Relaxed structures from a DFT study of Ge on Si's site at the extrinsic stacking fault on (111) in SiC (F-43m)

They can include metastable forms and reference structures, such as a clean host or a free molecule. Learned potentials proposed many of the starting structures, and made any amorphous part.

A guest at one site (C120GeSi119), relaxed in r2SCAN:
240
Lattice="9.2414 -5.3355 0 0 10.671 0 0 0 25.1666" pbc="T T T"
C 4.621 -2.668 1.879
C 7.702 -2.668 1.879
C 0 0 1.879
C 3.081 0 1.879
C 6.161 0 1.879
C 1.541 2.668 1.879
C 4.621 2.668 1.879
C 7.702 2.668 1.879
C 0 5.336 1.879
C 3.081 5.336 1.878
C 6.161 5.336 1.879
C 1.541 8.004 1.879
Si 6.162 -3.557 2.506
Si 1.541 -0.889 2.506
Si 4.621 -0.889 2.505
Si 7.702 -0.889 2.505
Si 0 1.779 2.506
Si 3.081 1.779 2.506
Si 6.161 1.779 2.505
Si 1.541 4.446 2.505
Si 4.621 4.446 2.505
Si 7.702 4.446 2.506
Si 0 7.114 2.506
Si 3.081 7.114 2.505
C 6.162 -3.557 4.393
C 1.541 -0.889 4.393
C 4.621 -0.889 4.392
C 7.701 -0.889 4.392
C 0 1.779 4.393
C 3.081 1.778 4.393
C 6.162 1.779 4.392
C 1.541 4.446 4.392
C 4.621 4.447 4.392
C 7.702 4.446 4.393
C 0 7.114 4.393
C 3.081 7.114 4.392
Si 7.702 -4.446 5.021
Si 3.081 -1.778 5.02
Si 6.161 -1.778 5.019
Si 1.54 0.889 5.021
Si 4.621 0.89 5.019
Si 7.702 0.889 5.019
Si 0 3.557 5.02
Si 3.081 3.557 5.019
Si 6.161 3.557 5.02
Si 1.541 6.224 5.019
Si 4.621 6.225 5.019
Si 0 8.893 5.021
C 7.702 -4.446 6.909
C 3.081 -1.779 6.907
C 6.16 -1.778 6.906
C 1.541 0.889 6.909
C 4.622 0.89 6.906
C 7.702 0.888 6.906
C 0 3.557 6.907
C 3.082 3.558 6.906
C 6.161 3.557 6.907
C 1.541 6.224 6.906
C 4.62 6.226 6.906
C 0 8.893 6.909
Si 4.621 -2.668 7.534
Si 7.7 -2.666 7.532
Si 0 0 7.539
Si 3.083 0.001 7.532
Si 6.161 0 7.533
Si 1.542 2.669 7.532
Si 4.621 2.668 7.534
Si 7.701 2.666 7.532
Si 0 5.335 7.534
Si 3.081 5.336 7.533
Si 6.159 5.336 7.532
Si 1.541 8.001 7.532
C 4.622 -2.668 9.422
C 7.699 -2.665 9.417
C 0.001 0 9.432
C 3.085 0.001 9.417
C 6.162 0 9.42
C 1.544 2.671 9.417
C 4.621 2.668 9.422
C 7.7 2.664 9.417
C 0.001 5.336 9.422
C 3.081 5.336 9.42
C 6.157 5.336 9.417
C 1.542 7.999 9.417
Si 1.551 -0.895 10.045
Si 0.001 1.79 10.045
Si 7.692 4.441 10.045
Si 6.162 -3.557 10.053
Si 4.624 -0.89 10.053
Si 7.701 -0.887 10.053
Si 3.08 1.778 10.053
Si 6.16 1.777 10.053
Si 1.542 4.448 10.053
Si 4.619 4.446 10.053
Si 0.001 7.115 10.053
Si 3.083 7.112 10.053
C 6.164 -3.559 11.947
C 1.595 -0.921 11.927
C 4.63 -0.892 11.948
C 7.699 -0.88 11.948
C 0.001 1.841 11.927
C 3.079 1.777 11.947
C 6.155 1.772 11.948
C 4.612 4.444 11.947
C 7.647 4.415 11.927
C 1.543 4.455 11.948
C 0.001 7.117 11.947
C 3.088 7.108 11.948
Si 4.624 -2.669 12.574
Si 7.697 -2.654 12.573
Ge 0.001 0 12.581
Si 3.095 -0.003 12.573
Si 6.162 0 12.574
Si 1.546 2.681 12.573
Si 4.619 2.666 12.573
Si 7.692 2.657 12.573
Si 0.001 5.338 12.574
Si 3.081 5.335 12.574
Si 6.147 5.333 12.573
Si 1.55 7.992 12.573
C 4.622 -2.668 14.462
C 7.702 -2.668 14.462
C 0.001 0 14.534
C 3.081 0 14.462
C 6.162 0 14.462
C 1.541 2.667 14.462
C 4.621 2.668 14.462
C 7.702 2.668 14.462
C 0.001 5.336 14.462
C 3.081 5.335 14.462
C 6.162 5.336 14.462
C 1.541 8.003 14.462
Si 7.695 -4.443 15.111
Si 3.081 -1.779 15.095
Si 6.161 -1.778 15.095
Si 1.547 0.893 15.11
Si 4.622 0.889 15.095
Si 7.702 0.889 15.095
Si 0.001 3.557 15.095
Si 3.081 3.557 15.095
Si 6.162 3.557 15.095
Si 1.541 6.224 15.095
Si 4.621 6.225 15.095
Si 0.001 8.885 15.11
C 7.697 -4.444 16.999
C 3.081 -1.778 16.989
C 6.161 -1.778 16.989
C 1.545 0.892 16.999
C 4.622 0.889 16.989
C 7.702 0.889 16.989
C 0.001 3.556 16.989
C 3.081 3.557 16.989
C 6.162 3.557 16.989
C 1.541 6.224 16.989
C 4.621 6.225 16.989
C 0.001 8.887 16.999
Si 4.621 -2.668 17.614
Si 7.701 -2.666 17.618
Si 0.001 0 17.617
Si 3.083 0 17.618
Si 6.162 0 17.614
Si 1.542 2.67 17.618
Si 4.621 2.668 17.614
Si 7.701 2.666 17.618
Si 0.001 5.335 17.614
Si 3.081 5.335 17.614
Si 6.159 5.336 17.618
Si 1.542 8.002 17.618
C 4.622 -2.668 19.502
C 7.702 -2.666 19.504
C 0.001 0 19.504
C 3.082 -0.001 19.504
C 6.161 0 19.502
C 1.541 2.669 19.504
C 4.621 2.668 19.502
C 7.701 2.667 19.504
C 0.001 5.336 19.502
C 3.081 5.336 19.502
C 6.16 5.335 19.504
C 1.542 8.003 19.504
Si 6.161 -3.557 20.13
Si 1.541 -0.889 20.131
Si 4.622 -0.89 20.13
Si 7.702 -0.888 20.13
Si 0.001 1.779 20.131
Si 3.081 1.779 20.13
Si 6.161 1.778 20.13
Si 1.541 4.447 20.13
Si 4.621 4.446 20.13
Si 7.701 4.446 20.131
Si 0.001 7.114 20.13
Si 3.082 7.114 20.13
C 6.161 -3.557 22.017
C 1.541 -0.889 22.018
C 4.622 -0.889 22.017
C 7.702 -0.889 22.017
C 0 1.779 22.018
C 3.081 1.779 22.017
C 6.161 1.778 22.017
C 1.541 4.447 22.017
C 4.621 4.446 22.017
C 7.701 4.446 22.018
C 0 7.114 22.017
C 3.081 7.114 22.017
Si 7.702 -4.446 22.644
Si 3.081 -1.779 22.644
Si 6.162 -1.778 22.644
Si 1.541 0.889 22.644
Si 4.621 0.889 22.644
Si 7.702 0.89 22.644
Si 0 3.557 22.644
Si 3.081 3.557 22.644
Si 6.161 3.557 22.644
Si 1.541 6.225 22.644
Si 4.621 6.225 22.644
Si 0 8.893 22.644
C 7.702 -4.446 24.531
C 3.081 -1.778 24.531
C 6.162 -1.778 24.531
C 1.541 0.889 24.531
C 4.621 0.889 24.531
C 7.702 0.89 24.531
C 0 3.557 24.531
C 3.081 3.557 24.531
C 6.161 3.557 24.531
C 1.541 6.225 24.531
C 4.621 6.225 24.531
C 0 8.893 24.531
Si 4.621 -2.668 25.158
Si 7.702 -2.668 25.158
Si 0 0 25.158
Si 3.081 0 25.158
Si 6.161 0 25.158
Si 1.541 2.668 25.158
Si 4.621 2.668 25.158
Si 7.702 2.668 25.158
Si 0 5.336 25.158
Si 3.081 5.336 25.158
Si 6.161 5.336 25.158
Si 1.541 8.004 25.158

A guest at one site (C120GeSi119), relaxed in r2SCAN:
240
Lattice="9.2414 -5.3355 0 0 10.671 0 0 0 25.1666" pbc="T T T"
C 4.621 -2.668 1.88
C 7.702 -2.668 1.88
C 0 0 1.88
C 3.081 0 1.88
C 6.162 0 1.88
C 1.541 2.668 1.88
C 4.621 2.668 1.88
C 7.701 2.668 1.88
C 0.001 5.336 1.88
C 3.081 5.336 1.88
C 6.161 5.335 1.88
C 1.541 8.004 1.88
Si 6.162 -3.557 2.507
Si 1.541 -0.889 2.507
Si 4.621 -0.889 2.507
Si 7.702 -0.889 2.507
Si 0.001 1.778 2.507
Si 3.081 1.778 2.507
Si 6.161 1.778 2.507
Si 1.541 4.446 2.507
Si 4.621 4.446 2.507
Si 7.702 4.446 2.507
Si 0 7.114 2.507
Si 3.081 7.114 2.507
C 6.162 -3.557 4.394
C 1.541 -0.889 4.394
C 4.621 -0.889 4.394
C 7.702 -0.889 4.394
C 0.001 1.778 4.394
C 3.081 1.778 4.394
C 6.161 1.778 4.394
C 1.541 4.446 4.394
C 4.621 4.446 4.394
C 7.702 4.446 4.394
C 0 7.114 4.394
C 3.081 7.114 4.394
Si 7.702 -4.446 5.021
Si 3.081 -1.779 5.021
Si 6.162 -1.779 5.021
Si 1.541 0.889 5.022
Si 4.621 0.889 5.021
Si 7.702 0.889 5.02
Si 0.001 3.557 5.021
Si 3.081 3.557 5.021
Si 6.161 3.557 5.021
Si 1.541 6.225 5.021
Si 4.621 6.225 5.02
Si 0 8.893 5.021
C 7.702 -4.446 6.909
C 3.081 -1.779 6.909
C 6.162 -1.779 6.908
C 1.541 0.889 6.909
C 4.621 0.889 6.909
C 7.702 0.889 6.907
C 0 3.557 6.909
C 3.081 3.557 6.909
C 6.161 3.557 6.908
C 1.541 6.225 6.908
C 4.621 6.225 6.907
C 0 8.892 6.909
Si 4.621 -2.668 7.534
Si 7.702 -2.668 7.535
Si 0 0 7.536
Si 3.081 0 7.536
Si 6.162 0 7.534
Si 1.541 2.668 7.536
Si 4.621 2.668 7.535
Si 7.701 2.667 7.534
Si 0 5.336 7.534
Si 3.081 5.336 7.534
Si 6.161 5.336 7.534
Si 1.541 8.003 7.535
C 4.622 -2.669 9.42
C 7.702 -2.668 9.422
C 0 0 9.423
C 3.082 -0.001 9.423
C 6.163 0 9.42
C 1.541 2.669 9.422
C 4.621 2.668 9.422
C 7.701 2.666 9.42
C 0 5.337 9.42
C 3.082 5.337 9.42
C 6.16 5.335 9.42
C 1.541 8.004 9.422
Si 6.162 -3.558 10.054
Si 1.541 -0.889 10.054
Si 4.624 -0.891 10.051
Si 7.703 -0.889 10.054
Si 0 1.779 10.054
Si 3.081 1.778 10.054
Si 6.161 1.778 10.054
Si 1.541 4.45 10.05
Si 4.62 4.446 10.054
Si 7.698 4.444 10.051
Si 0 7.115 10.054
Si 3.081 7.115 10.054
C 6.163 -3.559 11.947
C 1.541 -0.888 11.948
C 4.628 -0.893 11.94
C 7.704 -0.89 11.947
C 0.001 1.778 11.948
C 3.08 1.778 11.948
C 6.16 1.777 11.947
C 4.619 4.446 11.947
C 7.695 4.442 11.94
C 1.541 4.454 11.94
C 0 7.116 11.947
C 3.082 7.116 11.947
Si 4.624 -2.669 12.572
Si 7.703 -2.669 12.574
Si 3.09 -0.006 12.562
Si 6.164 -0.002 12.572
Si 1.541 2.679 12.562
Si 4.62 2.667 12.574
Si 7.699 2.666 12.572
Si 0.001 5.339 12.572
Si 3.081 5.339 12.572
Si 6.159 5.334 12.572
Si 9.232 5.33 12.562
Si 1.541 8.005 12.574
C 3.137 -0.032 14.438
C 1.541 2.732 14.438
C 9.186 5.303 14.438
C 7.704 -2.669 14.462
C 6.171 -0.004 14.46
C 9.24 0.01 14.46
C 4.618 2.666 14.461
C 7.694 2.661 14.46
C 3.083 5.345 14.46
C 6.152 5.332 14.46
C 1.541 8.007 14.462
C 4.629 7.997 14.46
Si 6.165 -1.78 15.094
Si 9.238 -1.764 15.092
Ge 1.541 0.889 15.095
Si 4.636 0.885 15.092
Si 7.702 0.889 15.093
Si 9.231 3.547 15.092
Si 3.084 3.572 15.092
Si 6.158 3.555 15.094
Si 1.541 6.228 15.094
Si 4.621 6.225 15.093
Si 7.687 6.22 15.092
Si 3.092 8.882 15.092
C 7.702 -4.447 16.987
C 3.082 -1.778 16.987
C 6.162 -1.779 16.987
C 4.621 0.888 16.987
C 7.702 0.889 16.987
C 0.001 3.557 16.987
C 3.08 3.557 16.987
C 6.161 3.556 16.987
C 1.541 6.226 16.987
C 4.621 6.225 16.987
C 0 8.893 16.987
C 1.541 0.889 17.056
Si 4.622 -2.668 17.614
Si 7.703 -2.668 17.613
Si 3.087 -0.004 17.629
Si 6.162 -0.001 17.614
Si 1.541 2.675 17.629
Si 4.62 2.667 17.613
Si 7.701 2.668 17.614
Si 0.001 5.336 17.614
Si 3.081 5.336 17.614
Si 6.161 5.335 17.614
Si 9.236 5.332 17.629
Si 1.541 8.004 17.613
C 4.622 -2.668 19.502
C 7.702 -2.668 19.501
C 3.085 -0.002 19.512
C 6.162 -0.001 19.502
C 1.541 2.673 19.512
C 4.621 2.667 19.501
C 7.701 2.668 19.502
C 0.001 5.336 19.502
C 3.081 5.336 19.502
C 6.161 5.335 19.502
C 9.238 5.333 19.512
C 1.541 8.004 19.501
Si 6.162 -3.558 20.129
Si 1.541 -0.89 20.133
Si 4.624 -0.891 20.134
Si 7.702 -0.889 20.129
Si 0 1.779 20.133
Si 3.082 1.779 20.133
Si 6.161 1.778 20.129
Si 1.541 4.45 20.134
Si 4.62 4.446 20.129
Si 7.699 4.445 20.134
Si 0 7.115 20.129
Si 3.081 7.115 20.129
C 6.162 -3.557 22.017
C 1.541 -0.89 22.02
C 4.623 -0.89 22.02
C 7.702 -0.889 22.017
C 0 1.779 22.02
C 3.081 1.779 22.02
C 6.161 1.778 22.017
C 1.541 4.448 22.02
C 4.621 4.446 22.017
C 7.7 4.445 22.02
C 0 7.115 22.017
C 3.081 7.115 22.017
Si 7.701 -4.447 22.646
Si 3.082 -1.779 22.646
Si 6.163 -1.779 22.646
Si 1.541 0.889 22.646
Si 4.622 0.889 22.646
Si 7.702 0.889 22.644
Si 0.001 3.558 22.646
Si 3.081 3.558 22.646
Si 6.16 3.556 22.646
Si 1.541 6.226 22.646
Si 4.621 6.225 22.644
Si 0 8.892 22.646
C 7.701 -4.446 24.533
C 3.081 -1.779 24.533
C 6.162 -1.779 24.533
C 1.541 0.889 24.533
C 4.621 0.889 24.533
C 7.702 0.889 24.532
C 0.001 3.557 24.533
C 3.081 3.557 24.533
C 6.161 3.557 24.533
C 1.541 6.226 24.533
C 4.621 6.225 24.532
C 0 8.892 24.533
Si 4.622 -2.668 25.159
Si 7.702 -2.668 25.16
Si 0 0 25.16
Si 3.081 0 25.16
Si 6.162 0 25.159
Si 1.541 2.668 25.16
Si 4.621 2.668 25.16
Si 7.701 2.668 25.159
Si 0.001 5.336 25.159
Si 3.081 5.336 25.159
Si 6.161 5.335 25.159
Si 1.541 8.004 25.16

A guest at one site (C120GeSi119), relaxed in r2SCAN:
240
Lattice="9.2414 -5.3355 0 0 10.671 0 0 0 25.1666" pbc="T T T"
C 4.621 -2.669 1.878
C 7.701 -2.668 1.878
C 0.001 0 1.877
C 3.08 -0.001 1.878
C 6.16 0 1.877
C 1.54 2.667 1.878
C 4.621 2.667 1.878
C 7.701 2.667 1.878
C 0 5.335 1.878
C 3.08 5.334 1.877
C 6.161 5.335 1.878
C 1.54 8.002 1.878
Si 6.161 -3.558 2.506
Si 1.54 -0.89 2.505
Si 4.621 -0.89 2.505
Si 7.7 -0.889 2.504
Si 0 1.778 2.505
Si 3.08 1.778 2.505
Si 6.161 1.778 2.505
Si 1.54 4.445 2.505
Si 4.621 4.445 2.505
Si 7.702 4.446 2.504
Si 0 7.113 2.506
Si 3.08 7.112 2.504
C 6.161 -3.558 4.394
C 1.541 -0.89 4.392
C 4.62 -0.89 4.392
C 7.699 -0.889 4.391
C 0 1.778 4.392
C 3.08 1.778 4.393
C 6.161 1.778 4.392
C 1.54 4.445 4.392
C 4.621 4.445 4.392
C 7.703 4.447 4.391
C 0 7.113 4.394
C 3.08 7.111 4.391
Si 7.702 -4.446 5.02
Si 6.16 -1.779 5.02
Si 9.238 -1.777 5.016
Si 1.54 0.889 5.02
Si 4.621 0.889 5.02
Si 7.7 0.889 5.02
Si 3.08 3.556 5.02
Si 6.164 3.558 5.016
Si 1.54 6.223 5.02
Si 4.621 6.223 5.02
Si 0.001 8.892 5.02
Si 3.08 8.888 5.016
C 7.703 -4.445 6.908
C 6.159 -1.778 6.908
C 9.235 -1.775 6.901
C 1.541 0.889 6.909
C 4.62 0.889 6.909
C 7.699 0.89 6.908
C 3.08 3.556 6.909
C 6.168 3.56 6.901
C 1.54 6.222 6.908
C 4.621 6.222 6.908
C 0.002 8.893 6.908
C 3.08 8.884 6.901
Si 7.699 -2.667 7.535
Si 0.001 0 7.537
Si 3.08 -0.012 7.525
Si 6.16 0 7.536
Si 9.239 0.001 7.535
Si 1.531 2.673 7.525
Si 4.63 2.673 7.525
Si 7.704 2.669 7.535
Si 3.08 5.333 7.536
Si 6.164 5.336 7.535
Si 1.54 8 7.535
Si 4.62 8 7.535
C 7.692 -2.665 9.423
C 3.08 -0.065 9.401
C 0.003 0.001 9.425
C 6.158 0.001 9.425
C 9.234 0.006 9.423
C 1.484 2.7 9.401
C 4.677 2.7 9.401
C 7.711 2.671 9.423
C 3.08 5.332 9.425
C 6.169 5.341 9.423
C 1.539 7.993 9.423
C 4.622 7.993 9.423
Si 6.161 -3.558 10.056
Si 9.227 -3.553 10.055
Si 4.624 -0.905 10.055
Si 7.698 -0.888 10.056
Ge 3.08 1.778 10.057
Si 6.175 1.782 10.055
Si 7.704 4.447 10.056
Si 1.529 4.456 10.055
Si 4.632 4.456 10.055
Si 0 7.113 10.056
Si 3.08 7.11 10.056
Si 1.537 9.766 10.055
C 1.541 -0.89 11.95
C 4.62 -0.89 11.95
C 0 1.779 11.95
C 6.161 1.779 11.95
C 1.539 4.445 11.95
C 4.622 4.445 11.95
C 6.161 -3.558 11.95
C 7.7 -0.889 11.95
C 3.081 1.778 12.019
C 7.702 4.446 11.95
C 0 7.113 11.95
C 3.08 7.113 11.95
Si 7.701 -2.668 12.576
Si 0.001 0 12.576
Si 3.081 -0.008 12.591
Si 6.16 0 12.576
Si 1.534 2.671 12.591
Si 4.627 2.671 12.591
Si 7.702 2.668 12.577
Si -0.001 5.335 12.576
Si 3.08 5.334 12.576
Si 6.162 5.335 12.577
Si 1.54 8.002 12.576
Si 4.62 8.002 12.576
C 7.701 -2.668 14.464
C 0.001 0 14.463
C 3.081 -0.006 14.474
C 6.161 0 14.463
C 1.536 2.67 14.474
C 4.625 2.67 14.474
C 7.702 2.668 14.464
C -0.001 5.335 14.464
C 3.081 5.334 14.463
C 6.162 5.335 14.464
C 1.541 8.002 14.464
C 4.62 8.002 14.464
Si 7.702 -4.446 15.096
Si 6.16 -1.779 15.096
Si 9.239 -1.778 15.101
Si 1.54 0.888 15.1
Si 4.622 0.888 15.1
Si 7.701 0.889 15.096
Si 3.081 3.557 15.1
Si 6.164 3.558 15.101
Si 1.54 6.224 15.096
Si 4.621 6.224 15.096
Si 0.001 8.892 15.096
Si 3.081 8.889 15.101
C 7.702 -4.446 16.989
C 6.161 -1.779 16.989
C 9.24 -1.778 16.992
C 1.54 0.888 16.991
C 4.621 0.888 16.991
C 7.701 0.889 16.989
C 3.081 3.557 16.991
C 6.163 3.557 16.992
C 1.54 6.224 16.989
C 4.621 6.224 16.989
C 0.001 8.892 16.989
C 3.081 8.89 16.992
Si 7.701 -2.668 17.616
Si 0 -0.001 17.615
Si 3.081 -0.001 17.616
Si 6.161 -0.001 17.615
Si 1.54 2.667 17.616
Si 4.621 2.667 17.616
Si 7.702 2.667 17.616
Si 0 5.335 17.616
Si 3.081 5.335 17.615
Si 6.162 5.335 17.616
Si 1.54 8.002 17.616
Si 4.621 8.002 17.616
C 4.621 -2.669 19.502
C 7.701 -2.669 19.502
C 0 -0.001 19.502
C 3.081 -0.001 19.502
C 6.161 -0.001 19.502
C 1.54 2.667 19.502
C 4.621 2.667 19.502
C 7.702 2.667 19.502
C 0 5.335 19.502
C 3.081 5.335 19.502
C 6.161 5.335 19.502
C 1.54 8.002 19.502
Si 6.161 -3.558 20.13
Si 1.54 -0.89 20.129
Si 4.621 -0.89 20.129
Si 7.701 -0.89 20.129
Si 0 1.778 20.129
Si 3.081 1.778 20.129
Si 6.161 1.778 20.129
Si 1.54 4.446 20.129
Si 4.621 4.446 20.129
Si 7.701 4.446 20.129
Si 0 7.113 20.13
Si 3.081 7.113 20.129
C 6.161 -3.558 22.017
C 1.54 -0.89 22.016
C 4.621 -0.89 22.016
C 7.701 -0.89 22.017
C 0 1.778 22.016
C 3.081 1.778 22.016
C 6.161 1.778 22.016
C 1.54 4.446 22.016
C 4.621 4.446 22.016
C 7.701 4.446 22.017
C 0 7.113 22.017
C 3.081 7.113 22.017
Si 7.701 -4.447 22.644
Si 3.081 -1.779 22.644
Si 6.161 -1.779 22.644
Si 1.54 0.889 22.643
Si 4.621 0.889 22.643
Si 7.701 0.889 22.644
Si 0 3.556 22.644
Si 3.081 3.556 22.643
Si 6.161 3.556 22.644
Si 1.54 6.224 22.644
Si 4.621 6.224 22.644
Si 0 8.892 22.644
C 7.701 -4.447 24.531
C 3.08 -1.779 24.531
C 6.161 -1.779 24.531
C 1.54 0.889 24.53
C 4.621 0.889 24.53
C 7.701 0.889 24.531
C 0 3.556 24.531
C 3.08 3.556 24.53
C 6.161 3.556 24.531
C 1.54 6.224 24.531
C 4.621 6.224 24.531
C 0 8.892 24.531
Si 4.621 -2.669 25.158
Si 7.701 -2.668 25.158
Si 0 -0.001 25.157
Si 3.081 -0.001 25.157
Si 6.161 -0.001 25.157
Si 1.54 2.667 25.157
Si 4.621 2.667 25.157
Si 7.701 2.667 25.158
Si 0 5.335 25.158
Si 3.081 5.335 25.157
Si 6.161 5.335 25.158
Si 1.54 8.003 25.158

A guest at one site (C120GeSi119), relaxed in r2SCAN:
240
Lattice="9.2414 -5.3355 0 0 10.671 0 0 0 25.1666" pbc="T T T"
C 4.621 -2.668 1.881
C 7.701 -2.668 1.882
C 0 0 1.882
C 3.081 0 1.881
C 6.161 0 1.88
C 1.54 2.668 1.882
C 4.62 2.667 1.881
C 7.701 2.667 1.882
C 0 5.336 1.881
C 3.08 5.335 1.88
C 6.161 5.335 1.881
C 1.54 8.003 1.881
Si 6.161 -3.557 2.509
Si 1.54 -0.889 2.508
Si 4.621 -0.89 2.508
Si 7.701 -0.889 2.508
Si 0 1.778 2.508
Si 3.08 1.778 2.509
Si 6.16 1.778 2.508
Si 1.54 4.446 2.508
Si 4.62 4.446 2.508
Si 7.701 4.446 2.508
Si 0 7.114 2.509
Si 3.081 7.114 2.508
C 6.161 -3.557 4.396
C 1.54 -0.889 4.395
C 4.621 -0.89 4.395
C 7.701 -0.889 4.395
C 0 1.778 4.395
C 3.08 1.778 4.396
C 6.161 1.778 4.395
C 1.54 4.446 4.395
C 4.62 4.446 4.395
C 7.701 4.446 4.395
C 0 7.114 4.396
C 3.081 7.114 4.395
Si 7.701 -4.447 5.023
Si 3.08 -1.779 5.022
Si 6.161 -1.779 5.022
Si 1.54 0.889 5.023
Si 4.62 0.889 5.022
Si 7.701 0.889 5.022
Si 0 3.557 5.022
Si 3.08 3.557 5.022
Si 6.161 3.557 5.022
Si 1.54 6.225 5.022
Si 4.621 6.224 5.022
Si 0 8.892 5.023
C 7.701 -4.447 6.91
C 3.08 -1.779 6.909
C 6.161 -1.779 6.909
C 1.54 0.889 6.91
C 4.62 0.889 6.909
C 7.701 0.889 6.909
C 0 3.557 6.909
C 3.08 3.557 6.909
C 6.161 3.557 6.909
C 1.54 6.225 6.909
C 4.621 6.224 6.909
C 0 8.892 6.91
Si 4.621 -2.668 7.535
Si 7.701 -2.668 7.536
Si 0 0 7.537
Si 3.08 0 7.536
Si 6.161 0 7.535
Si 1.54 2.668 7.536
Si 4.62 2.667 7.535
Si 7.701 2.668 7.536
Si 0 5.336 7.535
Si 3.08 5.335 7.535
Si 6.161 5.335 7.536
Si 1.54 8.003 7.536
C 4.621 -2.668 9.422
C 7.701 -2.668 9.423
C 0 0 9.423
C 3.08 0 9.423
C 6.161 0 9.422
C 1.54 2.668 9.423
C 4.62 2.667 9.422
C 7.701 2.668 9.423
C 0 5.336 9.422
C 3.08 5.335 9.421
C 6.161 5.335 9.423
C 1.54 8.003 9.423
Si 6.161 -3.557 10.054
Si 1.54 -0.889 10.055
Si 4.621 -0.89 10.053
Si 7.701 -0.889 10.053
Si 0 1.778 10.055
Si 3.08 1.778 10.054
Si 6.16 1.778 10.053
Si 1.54 4.447 10.053
Si 4.62 4.446 10.053
Si 7.701 4.446 10.055
Si 0 7.114 10.054
Si 3.081 7.114 10.053
C 6.161 -3.557 11.946
C 1.54 -0.889 11.948
C 4.621 -0.89 11.945
C 7.701 -0.888 11.945
C 0 1.778 11.948
C 3.08 1.778 11.946
C 6.159 1.778 11.945
C 1.54 4.447 11.945
C 4.619 4.445 11.945
C 7.701 4.446 11.948
C 0 7.114 11.946
C 3.081 7.113 11.945
Si 4.621 -2.668 12.572
Si 7.7 -2.666 12.57
Si 0 0 12.577
Si 3.082 -0.001 12.57
Si 6.161 0 12.571
Si 1.54 2.67 12.57
Si 4.62 2.667 12.572
Si 7.699 2.666 12.57
Si 0 5.336 12.572
Si 3.08 5.335 12.571
Si 6.159 5.335 12.57
Si 1.542 8.002 12.57
C 4.62 -2.668 14.459
C 7.7 -2.664 14.454
C 0 0 14.469
C 3.084 -0.001 14.454
C 6.161 0 14.457
C 1.541 2.672 14.454
C 4.621 2.668 14.459
C 7.698 2.665 14.454
C 0 5.335 14.459
C 3.08 5.335 14.457
C 6.157 5.334 14.454
C 1.543 8 14.454
Si 7.691 -4.441 15.083
Si 3.08 -1.778 15.09
Si 6.159 -1.777 15.091
Si 1.55 0.895 15.083
Si 4.623 0.889 15.091
Si 7.7 0.887 15.091
Si 0 3.556 15.09
Si 3.082 3.559 15.091
Si 6.161 3.557 15.09
Si 1.541 6.222 15.091
Si 4.618 6.225 15.091
Si 0 8.881 15.083
C 7.647 -4.415 16.965
C 3.078 -1.777 16.985
C 6.154 -1.772 16.985
C 1.594 0.92 16.965
C 4.629 0.891 16.985
C 7.699 0.88 16.985
C 0 3.554 16.985
C 3.087 3.563 16.985
C 6.163 3.558 16.985
C 1.542 6.216 16.985
C 4.612 6.227 16.985
C 0 8.83 16.965
Si 4.618 -2.667 17.611
Si 7.692 -2.657 17.611
Ge 0 0 17.62
Si 3.094 0.002 17.611
Si 6.161 0 17.612
Si 1.549 2.679 17.611
Si 4.623 2.669 17.611
Si 7.696 2.654 17.611
Si 0 5.333 17.611
Si 3.08 5.335 17.612
Si 6.147 5.338 17.611
Si 1.545 7.99 17.611
C 4.621 -2.668 19.5
C 7.701 -2.668 19.5
C 3.08 -0.001 19.5
C 6.161 0 19.501
C 1.54 2.668 19.5
C 4.621 2.668 19.5
C 7.701 2.668 19.5
C 0 5.335 19.5
C 3.08 5.335 19.501
C 6.161 5.335 19.5
C 1.54 8.004 19.5
C 0 0 19.574
Si 6.161 -3.557 20.128
Si 1.547 -0.893 20.145
Si 4.621 -0.89 20.129
Si 7.701 -0.889 20.129
Si 0 1.786 20.144
Si 3.08 1.778 20.128
Si 6.16 1.778 20.129
Si 1.54 4.447 20.129
Si 4.62 4.446 20.129
Si 7.695 4.442 20.144
Si 0 7.114 20.128
Si 3.081 7.114 20.129
C 6.161 -3.557 22.017
C 1.545 -0.892 22.028
C 4.621 -0.89 22.017
C 7.701 -0.889 22.017
C 0 1.784 22.028
C 3.08 1.778 22.017
C 6.16 1.778 22.017
C 1.54 4.447 22.017
C 4.62 4.445 22.017
C 7.696 4.443 22.028
C 0 7.114 22.017
C 3.081 7.114 22.017
Si 7.7 -4.446 22.649
Si 3.083 -1.78 22.65
Si 6.161 -1.779 22.645
Si 1.541 0.89 22.649
Si 4.62 0.889 22.645
Si 7.701 0.89 22.645
Si 0 3.56 22.65
Si 3.08 3.557 22.645
Si 6.158 3.555 22.65
Si 1.54 6.225 22.645
Si 4.621 6.224 22.645
Si 0 8.891 22.649
C 7.701 -4.446 24.535
C 3.082 -1.78 24.536
C 6.161 -1.779 24.532
C 1.541 0.889 24.535
C 4.62 0.889 24.532
C 7.701 0.89 24.532
C 0 3.559 24.536
C 3.08 3.557 24.532
C 6.159 3.556 24.536
C 1.54 6.225 24.532
C 4.621 6.224 24.532
C 0 8.892 24.535
Si 4.622 -2.669 25.161
Si 7.701 -2.667 25.161
Si 0 0 25.161
Si 3.081 -0.001 25.161
Si 6.161 0 25.16
Si 1.54 2.668 25.161
Si 4.619 2.667 25.161
Si 7.7 2.667 25.161
Si 0 5.337 25.161
Si 3.08 5.335 25.16
Si 6.16 5.335 25.161
Si 1.541 8.003 25.161
